Relaxed structures from a DFT study of one Bi atom on free-standing monolayer 1H-MoS2 with O in place of one S of the upper face

They can include metastable forms and reference structures, such as a clean host or a free molecule. Learned potentials proposed many of the starting structures, and made any amorphous part.

A slab (BiMo27OS53, net moment 1 μB), relaxed in r2SCAN+rVV10:
82
Lattice="14.2758 8.2421 0 -14.2758 8.2421 0 0 0 17" pbc="T T F"
S -0.001 0.022 5.697
S -1.598 2.765 5.849
S 1.596 2.765 5.849
S -11.103 8.275 5.849
S 11.1 8.275 5.849
S -1.578 13.751 5.849
S 1.576 13.751 5.849
S -4.766 2.773 5.887
S 4.764 2.773 5.887
S -9.515 5.515 5.882
S -6.346 5.519 5.9
S -3.176 5.514 5.895
S -0.001 5.52 5.882
S 3.174 5.514 5.895
S 6.344 5.519 5.9
S 9.513 5.515 5.882
S -7.933 8.267 5.895
S -4.76 8.264 5.905
S -1.589 8.262 5.9
S 1.587 8.262 5.9
S 4.757 8.264 5.905
S 7.931 8.267 5.895
S -6.344 11.011 5.9
S -3.17 11.011 5.895
S -0.001 11.004 5.888
S 3.167 11.011 5.895
S 6.341 11.011 5.9
Mo -1.524 0.901 7.348
Mo 1.521 0.901 7.348
Mo -0.001 14.748 7.349
Mo -3.167 3.667 7.435
Mo -0.001 3.663 7.412
Mo 3.165 3.667 7.435
Mo -11.124 6.443 7.412
Mo -7.941 6.436 7.45
Mo -1.586 6.423 7.45
Mo 1.584 6.423 7.449
Mo 7.939 6.436 7.45
Mo 11.121 6.443 7.412
Mo -9.537 9.183 7.435
Mo 9.534 9.183 7.436
Mo -4.752 11.933 7.45
Mo -1.575 11.942 7.436
Mo 1.573 11.942 7.436
Mo 4.75 11.933 7.45
Mo -6.346 3.685 7.454
Mo 6.344 3.685 7.454
Mo -4.758 6.428 7.458
Mo 4.756 6.428 7.458
Mo -6.35 9.181 7.458
Mo -3.171 9.183 7.458
Mo -0.001 9.179 7.454
Mo 3.168 9.183 7.458
Mo 6.348 9.181 7.458
O -0.001 0.022 8.436
S -1.552 2.694 8.962
S 1.55 2.694 8.962
S -4.747 2.762 9.001
S 4.744 2.762 9.001
S -9.548 5.533 8.992
S -6.353 5.518 9.01
S -3.165 5.494 9.004
S -0.001 5.483 8.992
S 3.163 5.494 9.004
S 6.351 5.518 9.01
S 9.545 5.533 8.992
S -11.187 8.271 8.962
S -7.956 8.268 9.004
S -4.76 8.264 9.014
S -1.585 8.257 9.01
S 1.583 8.257 9.01
S 4.757 8.264 9.014
S 7.954 8.268 9.005
S 11.185 8.271 8.962
S -6.341 11.017 9.01
S -3.158 11.03 9.005
S -0.001 11.026 9.001
S 3.156 11.03 9.005
S 6.339 11.017 9.01
S -1.54 13.827 8.962
S 1.538 13.827 8.962
Bi 0.004 0.035 11.303

A slab (BiMo27OS53, net moment 1 μB), relaxed in r2SCAN+rVV10:
82
Lattice="14.2758 8.2421 0 -14.2758 8.2421 0 0 0 17" pbc="T T F"
Bi -14.225 8.26 5.61
S 14.27 8.241 8.095
S -1.604 2.727 8.242
S 1.597 2.74 8.232
S -11.104 8.255 8.229
S 11.11 8.267 8.245
S -1.57 13.729 8.239
S 1.568 13.731 8.233
S 4.763 2.751 8.266
S -6.348 5.496 8.278
S -3.177 5.489 8.276
S -0.005 5.49 8.262
S 3.173 5.492 8.271
S 6.345 5.497 8.276
S 9.519 5.498 8.264
S -7.934 8.245 8.271
S -4.761 8.241 8.282
S -1.59 8.239 8.278
S 1.584 8.239 8.276
S 4.757 8.242 8.282
S 7.932 8.247 8.276
S -6.344 10.99 8.276
S -3.171 10.989 8.273
S -0.003 10.981 8.268
S 3.166 10.989 8.273
S 6.34 10.989 8.279
S 9.508 10.993 8.272
S 4.755 13.736 8.26
Mo -12.732 9.127 9.742
Mo -1.547 0.897 9.778
Mo -3.169 3.648 9.823
Mo -0.006 3.636 9.797
Mo 3.164 3.649 9.816
Mo 6.344 3.663 9.83
Mo -7.942 6.414 9.827
Mo -4.761 6.406 9.836
Mo -1.588 6.401 9.828
Mo 1.583 6.4 9.826
Mo 4.755 6.406 9.834
Mo 7.937 6.414 9.828
Mo 11.124 6.425 9.8
Mo -9.535 9.157 9.816
Mo -6.351 9.159 9.834
Mo -3.172 9.16 9.835
Mo -0.002 9.155 9.832
Mo 3.167 9.159 9.834
Mo 6.346 9.159 9.836
Mo 9.529 9.161 9.824
Mo -4.753 11.911 9.827
Mo -1.579 11.916 9.819
Mo 1.576 11.919 9.819
Mo 4.748 11.91 9.827
Mo 7.926 11.906 9.834
Mo 0.008 14.7 9.757
Mo 3.147 14.664 9.793
O 0.002 -0.001 10.784
S 1.556 2.685 11.347
S -11.173 8.248 11.349
S -1.562 2.696 11.364
S 4.745 2.74 11.377
S -9.548 5.511 11.37
S -6.356 5.498 11.389
S -3.169 5.478 11.386
S -0.001 5.462 11.371
S 3.163 5.475 11.382
S 6.349 5.495 11.387
S 9.543 5.51 11.372
S -7.953 8.246 11.382
S -4.762 8.243 11.39
S -1.587 8.235 11.388
S 1.582 8.233 11.387
S 4.755 8.241 11.39
S 7.946 8.244 11.386
S 11.159 8.244 11.363
S -6.342 10.995 11.387
S -3.163 11.004 11.384
S -0.002 11.001 11.38
S 3.157 11.003 11.384
S 6.336 10.994 11.389
S 9.523 10.984 11.385
S -1.552 13.789 11.353
S 1.549 13.789 11.356

A slab (BiMo27OS53, net moment 1 μB), relaxed in r2SCAN+rVV10:
82
Lattice="14.2758 8.2421 0 -14.2758 8.2421 0 0 0 17" pbc="T T F"
Bi -1.566 13.608 5.683
S 0 16.48 8.012
S -1.601 2.732 8.161
S 1.593 2.741 8.156
S 4.761 2.749 8.191
S -6.349 5.494 8.202
S -3.178 5.488 8.198
S -0.004 5.497 8.183
S 3.171 5.49 8.197
S 6.343 5.497 8.205
S 9.521 5.501 8.192
S -7.937 8.245 8.197
S -4.765 8.239 8.206
S -1.592 8.239 8.203
S 1.585 8.239 8.201
S 4.756 8.242 8.208
S 7.93 8.244 8.203
S 11.098 8.243 8.169
S -11.109 8.253 8.16
S -6.344 10.992 8.204
S -3.173 10.985 8.197
S -0.003 10.98 8.189
S 3.162 10.992 8.198
S 6.339 10.987 8.204
S 9.508 10.989 8.195
S -1.577 13.732 8.182
S 1.566 13.734 8.158
S 4.756 13.735 8.186
Mo 1.517 0.882 9.665
Mo -3.17 3.645 9.743
Mo -0.003 3.643 9.715
Mo 3.162 3.646 9.741
Mo 12.751 9.115 9.671
Mo -9.538 9.16 9.742
Mo 9.532 9.161 9.748
Mo -1.576 11.891 9.747
Mo 1.566 11.922 9.743
Mo 0.026 14.736 9.682
Mo 3.15 14.659 9.721
Mo 6.34 3.663 9.757
Mo -7.943 6.413 9.752
Mo -4.761 6.404 9.759
Mo -1.589 6.399 9.752
Mo 1.58 6.4 9.751
Mo 4.753 6.406 9.76
Mo 7.936 6.41 9.758
Mo 11.089 6.432 9.752
Mo -6.353 9.157 9.759
Mo -3.178 9.158 9.76
Mo 0 9.157 9.758
Mo 3.165 9.16 9.76
Mo 6.344 9.158 9.763
Mo -4.752 11.915 9.756
Mo 4.748 11.911 9.753
Mo 7.927 11.904 9.758
O 0.001 0.014 10.746
S -4.751 2.743 11.308
S -1.556 2.681 11.267
S 1.551 2.682 11.267
S 4.742 2.739 11.305
S -6.355 5.495 11.312
S -3.168 5.473 11.308
S -0.004 5.462 11.295
S 3.16 5.473 11.307
S 6.343 5.494 11.314
S 9.526 5.504 11.317
S -11.182 8.249 11.267
S -7.956 8.245 11.308
S -4.764 8.239 11.316
S -1.588 8.234 11.311
S 1.581 8.233 11.312
S 4.753 8.241 11.317
S 7.947 8.245 11.313
S 11.173 8.261 11.286
S -6.344 10.993 11.312
S -3.168 10.998 11.314
S 0.001 10.996 11.314
S 3.154 11.006 11.306
S 6.336 10.994 11.314
S -1.544 13.792 11.261
S 1.55 13.794 11.283
S 4.73 13.752 11.297

A slab (BiMo27OS53, net moment 1 μB), relaxed in r2SCAN+rVV10:
82
Lattice="14.2758 8.2421 0 -14.2758 8.2421 0 0 0 17" pbc="T T F"
Bi 0.01 2.121 5.41
S -0.001 16.477 8.275
S -1.599 2.737 8.431
S 1.596 2.737 8.431
S -11.106 8.25 8.428
S 11.104 8.25 8.428
S -1.574 13.727 8.432
S 1.572 13.727 8.432
S -6.346 5.493 8.477
S -3.177 5.487 8.473
S -0.001 5.493 8.455
S 3.175 5.487 8.473
S 6.344 5.493 8.477
S -7.935 8.242 8.472
S -4.76 8.238 8.482
S -1.589 8.237 8.476
S 1.587 8.237 8.476
S 4.758 8.238 8.482
S 7.932 8.242 8.472
S -9.513 10.99 8.466
S -6.345 10.985 8.477
S -3.169 10.986 8.472
S -0.001 10.979 8.466
S 3.167 10.986 8.472
S 6.342 10.985 8.477
S 9.511 10.99 8.466
S -4.763 13.731 8.458
S 4.76 13.731 8.458
Mo -12.758 9.116 9.933
Mo 12.756 9.116 9.933
Mo -0.001 14.725 9.941
Mo -3.168 3.643 10.021
Mo -0.001 3.638 9.988
Mo 3.166 3.643 10.021
Mo -7.941 6.41 10.026
Mo -4.759 6.403 10.035
Mo -1.586 6.397 10.025
Mo 1.584 6.397 10.025
Mo 4.757 6.403 10.035
Mo 7.939 6.41 10.026
Mo -9.538 9.157 10.015
Mo -6.351 9.155 10.034
Mo -3.171 9.157 10.034
Mo -0.001 9.154 10.03
Mo 3.169 9.157 10.034
Mo 6.348 9.155 10.034
Mo 9.535 9.157 10.015
Mo -7.932 11.902 10.032
Mo -4.753 11.907 10.026
Mo -1.576 11.915 10.016
Mo 1.574 11.915 10.016
Mo 4.75 11.907 10.026
Mo 7.929 11.901 10.032
Mo -3.156 14.658 9.989
Mo 3.153 14.658 9.989
O -0.001 16.481 11.01
S -1.553 2.674 11.54
S 1.551 2.674 11.54
S -11.182 8.244 11.538
S 11.18 8.244 11.538
S -1.546 13.795 11.541
S 1.543 13.795 11.541
S -6.353 5.493 11.587
S -3.166 5.471 11.583
S -0.001 5.457 11.568
S 3.163 5.472 11.583
S 6.351 5.493 11.587
S -7.956 8.242 11.581
S -4.76 8.239 11.59
S -1.585 8.231 11.586
S 1.583 8.231 11.586
S 4.758 8.239 11.59
S 7.953 8.242 11.581
S -9.53 10.978 11.581
S -6.341 10.991 11.587
S -3.16 11.003 11.582
S -0.001 10.999 11.579
S 3.158 11.003 11.582
S 6.339 10.991 11.587
S 9.528 10.978 11.58
S -4.731 13.749 11.569
S 4.729 13.749 11.569

A slab (BiMo27OS53, net moment 1 μB), relaxed in r2SCAN+rVV10:
82
Lattice="14.2758 8.2421 0 -14.2758 8.2421 0 0 0 17" pbc="T T F"
S -2.81 14.384 6.204
Bi -0.711 13.245 6.332
S -14.234 8.263 7.283
S -1.585 2.794 7.529
S 9.267 5.462 7.503
S 11.016 8.473 7.466
S 0.137 10.83 7.533
S -3.169 10.951 7.485
S 1.796 13.694 7.508
S 1.623 2.749 7.562
S -4.791 2.804 7.623
S -9.444 5.475 7.643
S -3.167 5.493 7.625
S 0.024 5.496 7.615
S 6.281 5.491 7.64
S -7.921 8.224 7.638
S -4.759 8.215 7.612
S -1.558 8.197 7.603
S -11.05 8.251 7.568
S 7.88 8.273 7.63
S 3.253 10.943 7.638
S -9.509 10.983 7.626
S -6.389 10.951 7.58
S -6.333 5.494 7.662
S 3.182 5.48 7.656
S 1.639 8.192 7.652
S 4.767 8.228 7.685
S 6.359 10.988 7.68
Mo 11.031 6.465 8.776
Mo -1.511 0.875 8.949
Mo 0.089 14.693 8.872
Mo -12.748 9.103 9.023
Mo -4.752 11.9 9.047
Mo -1.505 11.862 8.957
Mo 0.012 3.63 9.121
Mo -11.06 6.422 9.145
Mo -3.15 9.157 9.121
Mo 9.512 9.198 9.144
Mo 1.627 11.89 9.111
Mo -3.155 3.648 9.158
Mo 3.174 3.628 9.181
Mo -6.334 3.675 9.228
Mo -7.909 6.414 9.217
Mo -4.737 6.407 9.197
Mo -1.572 6.388 9.176
Mo 1.596 6.376 9.21
Mo 4.747 6.391 9.234
Mo 7.886 6.416 9.164
Mo 0.028 9.109 9.173
Mo 3.187 9.141 9.228
Mo -9.517 9.156 9.175
Mo -6.333 9.154 9.172
Mo 6.349 9.159 9.236
Mo -7.93 11.895 9.183
Mo 4.779 11.905 9.224
O -0.015 16.433 10.003
S -1.583 13.818 10.278
S 11.208 8.163 10.505
S -4.648 13.767 10.541
S -1.542 2.61 10.631
S -0.012 11.023 10.636
S -3.103 11.056 10.585
S 1.516 13.799 10.6
S 1.543 2.632 10.667
S -4.714 2.734 10.745
S -0.005 5.428 10.729
S -3.143 5.464 10.738
S -1.592 8.244 10.714
S 7.98 8.233 10.748
S -11.194 8.252 10.673
S -7.925 8.264 10.75
S -4.719 8.271 10.719
S -9.514 10.97 10.743
S -6.277 11.014 10.69
S 3.148 11.011 10.75
S 3.159 5.438 10.774
S -9.526 5.52 10.761
S -6.316 5.513 10.779
S 6.364 5.473 10.761
S 1.581 8.217 10.769
S 4.764 8.229 10.796
S 6.357 10.995 10.793

A slab (BiMo27OS53, net moment 1 μB), relaxed in r2SCAN+rVV10:
82
Lattice="14.2758 8.2421 0 -14.2758 8.2421 0 0 0 17" pbc="T T F"
S -3.178 12.949 5.519
Bi -1.435 13.619 6.889
S 0.017 16.451 8.191
S -4.737 2.743 8.311
S -1.573 2.73 8.291
S 1.62 2.744 8.298
S -9.506 5.514 8.338
S -6.33 5.505 8.336
S -3.161 5.497 8.32
S 0.016 5.504 8.303
S 3.196 5.502 8.325
S 6.372 5.5 8.343
S 7.955 8.24 8.325
S 11.172 8.183 8.304
S -11.084 8.263 8.328
S -4.749 8.256 8.347
S -1.587 8.257 8.323
S 1.599 8.266 8.315
S 4.776 8.253 8.329
S -9.489 11 8.342
S -3.176 11.011 8.346
S 3.172 11.02 8.334
S 6.356 11 8.33
S -0.024 11.073 8.324
S -4.72 13.726 8.346
S -7.916 8.259 8.352
S -6.32 11.003 8.36
S 1.552 13.777 8.364
Mo -1.498 0.873 9.812
Mo 1.547 0.903 9.827
Mo 0.02 3.653 9.846
Mo -3.145 3.648 9.862
Mo -6.322 3.662 9.879
Mo 3.184 3.665 9.881
Mo 6.363 3.676 9.907
Mo -11.096 6.435 9.896
Mo -7.917 6.42 9.898
Mo -4.738 6.412 9.891
Mo -1.569 6.412 9.869
Mo 1.598 6.421 9.866
Mo 4.776 6.422 9.888
Mo 7.965 6.418 9.897
Mo 9.565 9.146 9.858
Mo -9.513 9.174 9.901
Mo -6.33 9.167 9.912
Mo -3.158 9.172 9.901
Mo 0.001 9.185 9.863
Mo 3.182 9.179 9.878
Mo 6.368 9.166 9.882
Mo -4.725 11.926 9.915
Mo 1.576 11.942 9.889
Mo 4.768 11.923 9.89
Mo -1.616 11.964 9.893
Mo -3.113 14.606 9.88
Mo 0.06 14.777 9.939
O 0.025 0.062 10.933
S -4.721 2.73 11.42
S -1.54 2.693 11.395
S 1.573 2.715 11.413
S -6.322 5.49 11.444
S -3.141 5.477 11.429
S 0.017 5.483 11.414
S 3.175 5.503 11.433
S -1.558 8.247 11.429
S 11.193 8.227 11.403
S -11.154 8.271 11.433
S 1.585 8.26 11.42
S 4.772 8.26 11.436
S 7.978 8.26 11.431
S -0.014 11.019 11.428
S 3.17 11.01 11.437
S 6.364 10.997 11.438
S -1.516 13.792 11.43
S 4.761 2.763 11.455
S -9.509 5.511 11.451
S 6.365 5.516 11.453
S 9.576 5.538 11.461
S -7.928 8.25 11.461
S -4.737 8.241 11.457
S -6.325 11.004 11.467
S -3.125 11.011 11.467
S 1.598 13.786 11.481

A slab (BiMo27OS53, net moment 1 μB), relaxed in r2SCAN+rVV10:
82
Lattice="14.2758 8.2421 0 -14.2758 8.2421 0 0 0 17" pbc="T T F"
Bi 1.57 13.594 5.683
S 14.269 8.237 8.013
S -1.599 2.741 8.157
S 1.595 2.733 8.161
S -9.526 5.5 8.192
S -6.349 5.496 8.205
S -3.177 5.49 8.198
S -0.001 5.496 8.183
S 3.173 5.488 8.198
S 6.344 5.494 8.203
S 9.514 5.493 8.186
S -11.103 8.244 8.168
S -7.936 8.244 8.203
S -4.761 8.242 8.208
S -1.59 8.239 8.201
S 1.586 8.239 8.204
S 4.759 8.239 8.207
S 7.932 8.245 8.198
S 11.103 8.254 8.161
S -9.514 10.99 8.194
S -6.344 10.987 8.204
S -3.168 10.992 8.198
S -0.002 10.979 8.189
S 3.168 10.984 8.198
S 6.338 10.992 8.205
S 9.509 10.991 8.192
S -1.571 13.735 8.158
S 1.571 13.732 8.183
Mo -1.523 0.882 9.666
Mo -3.168 3.646 9.742
Mo -0.003 3.643 9.716
Mo 3.164 3.645 9.743
Mo -12.757 9.115 9.671
Mo -9.537 9.161 9.748
Mo 9.532 9.16 9.743
Mo -1.572 11.922 9.743
Mo 1.571 11.891 9.747
Mo -3.155 14.659 9.722
Mo -0.032 14.737 9.683
Mo -6.346 3.663 9.758
Mo 6.344 3.662 9.758
Mo -11.094 6.432 9.751
Mo -7.941 6.41 9.758
Mo -4.758 6.406 9.76
Mo -1.586 6.4 9.751
Mo 1.583 6.399 9.752
Mo 4.755 6.404 9.76
Mo 7.937 6.413 9.753
Mo -6.35 9.158 9.762
Mo -3.171 9.16 9.759
Mo -0.006 9.157 9.758
Mo 3.173 9.158 9.761
Mo 6.347 9.157 9.76
Mo -4.754 11.911 9.753
Mo 4.747 11.914 9.757
O -0.006 0.014 10.746
S -1.556 2.682 11.268
S 1.55 2.681 11.268
S 4.745 2.742 11.308
S -9.532 5.504 11.317
S -6.349 5.495 11.315
S -3.165 5.473 11.307
S -0.002 5.462 11.295
S 3.162 5.473 11.309
S 6.35 5.495 11.313
S 9.54 5.509 11.297
S -7.952 8.245 11.312
S -4.758 8.242 11.316
S -1.587 8.233 11.312
S 1.582 8.234 11.312
S 4.759 8.238 11.317
S 7.95 8.244 11.309
S 11.176 8.249 11.268
S -11.178 8.261 11.285
S -6.341 10.994 11.314
S -3.159 11.006 11.306
S -0.006 10.996 11.314
S 3.162 10.998 11.315
S 6.339 10.993 11.313
S 9.528 10.982 11.306
S -1.555 13.793 11.284
S 1.539 13.791 11.261

A slab (BiMo27OS53, net moment 1 μB), relaxed in r2SCAN+rVV10:
82
Lattice="14.2758 8.2421 0 -14.2758 8.2421 0 0 0 17" pbc="T T F"
S -1.527 12.359 6.22
Bi -1.68 14.742 6.286
S 0.072 0.203 7.324
S 1.599 13.752 7.438
S 9.474 5.521 7.459
S -11.082 8.303 7.549
S 11.026 8.474 7.507
S -3.307 10.799 7.489
S 0.152 10.78 7.5
S -4.787 2.821 7.645
S -1.598 2.838 7.589
S 1.614 2.811 7.597
S 4.753 2.772 7.613
S -9.497 5.506 7.584
S 3.179 5.505 7.648
S 6.32 5.514 7.598
S -7.941 8.248 7.616
S -4.794 8.188 7.628
S -1.585 8.178 7.624
S 1.626 8.188 7.632
S 4.764 8.25 7.636
S 7.907 8.299 7.602
S -6.397 10.968 7.562
S 3.222 10.97 7.57
S 6.351 11.011 7.638
S -6.353 5.506 7.655
S -3.184 5.503 7.667
S 0.008 5.513 7.652
Mo -1.571 11.808 8.794
Mo 11.098 6.519 8.923
Mo 0.014 14.816 8.871
Mo -1.52 0.943 9.024
Mo -4.756 11.915 9.026
Mo 1.58 11.923 9.029
Mo 1.547 0.931 9.066
Mo -11.133 6.441 9.071
Mo 7.943 6.433 9.108
Mo -6.364 3.689 9.217
Mo -3.175 3.673 9.206
Mo 0.009 3.67 9.174
Mo 3.182 3.67 9.19
Mo 6.35 3.679 9.153
Mo -7.954 6.43 9.183
Mo -4.776 6.408 9.223
Mo -1.586 6.4 9.218
Mo 1.602 6.4 9.217
Mo 4.767 6.422 9.193
Mo -3.192 9.117 9.151
Mo 0.023 9.108 9.16
Mo -9.53 9.179 9.157
Mo -6.357 9.165 9.167
Mo 3.176 9.168 9.18
Mo 6.341 9.177 9.189
Mo 9.502 9.214 9.165
Mo 4.743 11.928 9.16
O -0.005 0.019 10.052
S -1.552 13.741 10.267
S -3.107 11.069 10.538
S -0.057 11.063 10.544
S 1.462 13.827 10.536
S 11.193 8.232 10.597
S -4.661 13.77 10.56
S -1.551 2.67 10.698
S 1.571 2.687 10.711
S 6.396 5.51 10.708
S -11.185 8.241 10.657
S 7.953 8.231 10.713
S -7.957 8.27 10.731
S -4.771 8.271 10.747
S -1.589 8.262 10.743
S 4.759 8.261 10.748
S -9.498 10.995 10.729
S -6.287 11.039 10.67
S 6.306 11.01 10.75
S 3.104 11.052 10.679
S 4.68 13.775 10.693
S -4.764 2.754 10.765
S -6.386 5.519 10.773
S -3.174 5.488 10.78
S 0.008 5.473 10.767
S 3.196 5.487 10.766
S 1.595 8.257 10.754

A slab (BiMo27OS53, net moment 1 μB), relaxed in r2SCAN+rVV10:
82
Lattice="14.2758 8.2421 0 -14.2758 8.2421 0 0 0 17" pbc="T T F"
S -1.635 13.681 5.487
Bi -1.551 13.764 7.788
S 0.042 0.066 8.157
S -1.594 2.766 8.336
S 1.61 2.775 8.343
S -11.081 8.282 8.349
S 11.086 8.282 8.326
S 1.64 13.756 8.31
S -4.768 2.771 8.378
S 4.766 2.769 8.39
S -9.492 5.509 8.376
S -6.343 5.509 8.399
S -3.176 5.504 8.388
S 0.001 5.516 8.372
S 3.175 5.51 8.393
S 6.328 5.51 8.397
S 9.465 5.494 8.35
S -4.77 8.244 8.4
S -1.592 8.244 8.39
S -7.93 8.26 8.397
S 1.592 8.25 8.387
S 4.757 8.258 8.399
S 7.92 8.263 8.389
S -6.356 10.997 8.399
S -3.205 10.972 8.362
S 0.003 10.978 8.357
S 3.18 11.003 8.381
S 6.345 11.004 8.395
Mo -1.508 0.893 9.823
Mo 1.537 0.916 9.846
Mo 0.082 14.784 9.8
Mo -3.165 3.659 9.928
Mo 0.005 3.662 9.901
Mo 3.169 3.669 9.939
Mo -11.096 6.44 9.905
Mo -1.585 6.411 9.941
Mo 1.583 6.418 9.944
Mo 7.922 6.425 9.942
Mo 11.048 6.434 9.882
Mo -9.526 9.181 9.942
Mo -3.181 9.163 9.947
Mo 0.003 9.166 9.937
Mo 3.167 9.178 9.947
Mo 9.531 9.181 9.925
Mo -4.757 11.924 9.934
Mo -1.608 11.872 9.906
Mo 1.577 11.945 9.904
Mo 4.756 11.928 9.943
Mo -6.344 3.676 9.951
Mo 6.339 3.681 9.956
Mo -7.931 6.428 9.951
Mo -4.756 6.414 9.956
Mo 4.751 6.426 9.957
Mo -6.35 9.168 9.959
Mo 6.344 9.176 9.953
O 0.009 0.043 10.898
S -1.534 13.813 11.315
S -1.55 2.68 11.439
S 11.184 8.258 11.434
S 1.555 13.815 11.436
S 1.555 2.703 11.459
S -4.742 2.751 11.495
S 4.746 2.76 11.506
S -9.537 5.524 11.492
S -6.346 5.505 11.511
S -3.16 5.481 11.5
S -0.002 5.476 11.486
S 3.16 5.496 11.505
S 6.343 5.515 11.511
S 9.529 5.524 11.486
S -4.758 8.249 11.513
S -1.583 8.249 11.495
S -11.175 8.268 11.457
S -7.949 8.259 11.51
S 1.58 8.255 11.501
S 4.752 8.265 11.51
S 7.953 8.262 11.495
S -6.338 11.011 11.505
S -3.166 11.009 11.496
S -0.002 11.021 11.474
S 3.145 11.032 11.485
S 6.338 11.009 11.507
